Relaxed surfaces of NC3Ta2Sc2 (R-3m)

Miller indices refer to the conventional cell with roughly a = 3.2 Å, c = 31.1 Å. A slab's termination, or an adsorbate's site, needn't be the most stable one. Unless it was free, the lattice is the bulk crystal's, which may come from another functional.

A (01-18) slab (15 C, 5 N, 10 Sc and 10 Ta atoms), relaxed in r2SCAN:
40
Lattice="3.1793 0 0 0 12.7922 0 0 0 24.0292" pbc="T T F"
C 0 3.225 7.509
C 0 6.301 7.462
Sc 1.59 8.055 7.526
N 0 9.632 7.51
Sc 1.59 11.211 7.532
C 0 0.152 7.558
Ta 1.59 4.839 7.637
Ta 1.59 1.671 7.692
C 1.59 1.663 9.749
C 1.59 4.782 9.697
N 1.59 8.048 9.724
Sc 0 9.641 9.735
Ta 0 0.04 9.796
Ta 0 3.234 9.834
Sc 0 6.498 9.788
C 1.59 11.325 9.781
C 0 0.075 12.015
Ta 1.59 1.647 12.001
C 0 3.214 11.979
Sc 1.59 4.886 12.037
N 0 6.471 12.015
Sc 1.59 8.056 11.992
Ta 1.59 11.295 12.028
C 0 9.728 12.051
Ta 0 0.109 14.233
C 1.59 1.617 14.248
Sc 0 6.444 14.241
Ta 0 9.708 14.195
Sc 0 3.3 14.294
N 1.59 4.893 14.306
C 1.59 8.16 14.332
C 1.59 11.279 14.28
Ta 1.59 11.271 16.337
Ta 1.59 8.103 16.392
Sc 1.59 1.731 16.497
N 0 3.31 16.519
Sc 1.59 4.887 16.503
C 0 9.717 16.52
C 0 12.79 16.471
C 0 6.641 16.568
